Relaxed surfaces of CdCuAlTe3 (C222)

Miller indices refer to the conventional cell with roughly a = 18.6 Å, b = 6.2 Å, c = 6.2 Å. A slab's termination, or an adsorbate's site, needn't be the most stable one. Unless it was free, the lattice is the bulk crystal's, which may come from another functional.

A (001) slab (4 Al, 4 Cd, 4 Cu and 12 Te atoms), relaxed in r2SCAN with the first 12 atoms held:
24
Lattice="6.1667 0 0 -3.0834 9.371 0 0 0 25.2499" pbc="T T F"
Cd 3.083 0 10.285
Al 0 3.201 10.285
Al 3.083 6.17 10.285
Te 1.568 1.78 11.871
Te -1.542 4.686 11.871
Te 1.515 7.591 11.871
Cd 0 0 13.379
Cu 3.083 3.252 13.379
Cu 0 6.119 13.379
Te 4.599 1.78 14.887
Te 1.542 4.686 14.888
Te -1.515 7.591 14.887
Cd 0 0 5.15
Cu 3.307 3.102 8.251
Cu -0.224 6.269 8.251
Te 5.018 1.486 8.643
Te -1.935 7.885 8.643
Te 1.542 4.686 8.7
Al 0.124 3.16 16.475
Al 2.96 6.211 16.475
Cd 3.083 0 16.66
Te -1.542 4.686 17.978
Te 2.01 2.278 18.123
Te 1.074 7.093 18.123

A (201) slab (4 Al, 4 Cd, 4 Cu and 12 Te atoms), relaxed in r2SCAN with the first 10 atoms held:
24
Lattice="6.1667 0 0 -3.0834 11.2304 0 0 0 24.2398" pbc="T T F"
Te 4.599 4.505 10.285
Cd 0 6.822 10.562
Te -1.568 9.139 10.839
Al 0 11.198 11.38
Te 1.542 2.081 11.885
Cu 3.083 4.108 12.354
Te 1.568 6.167 12.802
Cd 3.083 8.527 13.144
Te 1.568 10.887 13.487
Cu 0 1.716 13.934
Te 1.063 2.837 7.363
Te 1.349 7.393 8.123
Cu 2.832 1.429 8.199
Cd 2.548 4.976 8.446
Te 4.672 0.273 9.289
Cu 2.636 9.14 9.283
Al 0.004 2.447 9.724
Te 4.654 3.767 14.351
Al -0.034 5.98 14.92
Cd -0.49 10.388 15.247
Te -1.673 7.935 15.565
Al 2.515 3.507 15.793
Te 1.251 1.332 16.233
Te 1.435 5.463 16.986

A (011) slab (10 Al, 10 Cd, 10 Cu and 30 Te atoms), relaxed in r2SCAN:
60
Lattice="8.7369 0 0 0 18.7421 0 0 0 23.2095" pbc="T T F"
Te 2.325 4.726 6.882
Te 6.592 11.145 6.955
Te 2.22 11.218 6.992
Te 2.189 16.906 6.959
Te 6.692 4.653 7.249
Te 6.548 16.86 7.195
Cu 4.433 5.731 7.826
Al 0.009 12.243 7.834
Cu 4.442 12.208 7.808
Cd 0.071 18.363 7.812
Cd 4.301 18.37 7.813
Al 0.267 5.667 8.019
Cu 2.054 3.655 9.195
Cd 6.568 9.524 9.27
Cd 2.298 9.563 9.269
Cu 2.242 15.773 9.268
Te 0.052 1.904 9.405
Te 4.215 1.935 9.352
Al 6.507 3.253 9.444
Te 4.42 7.707 9.385
Te 4.322 14.144 9.437
Te 0.093 7.775 9.508
Te 0.099 14.205 9.532
Al 6.547 15.582 9.472
Te 2.229 17.091 11.539
Cd 0.032 0.125 11.605
Cd 4.4 0.199 11.605
Te 2.196 4.78 11.556
Cu 0.032 6.253 11.605
Al 4.4 6.306 11.605
Te 2.186 11.181 11.611
Te 6.614 11.181 11.599
Cu 0.032 12.65 11.605
Al 4.4 12.641 11.605
Te 6.604 4.78 11.653
Te 6.571 17.091 11.671
Te 8.707 7.775 13.702
Te 8.701 14.205 13.678
Al 2.253 15.582 13.737
Te 0.011 1.904 13.805
Al 2.294 3.253 13.766
Te 4.38 7.707 13.825
Te 4.478 14.144 13.772
Te 4.585 1.935 13.857
Cd 2.232 9.524 13.94
Cd 6.502 9.563 13.94
Cu 6.558 15.773 13.941
Cu 6.747 3.655 14.014
Al 8.533 5.667 15.19
Cu 4.368 5.731 15.384
Al 0.054 12.243 15.376
Cu 4.358 12.208 15.402
Cd 4.499 18.37 15.396
Cd 8.729 18.363 15.398
Te 2.108 4.653 15.961
Te 2.252 16.86 16.014
Te 6.58 11.218 16.217
Te 6.475 4.726 16.328
Te 2.208 11.145 16.254
Te 6.611 16.906 16.25
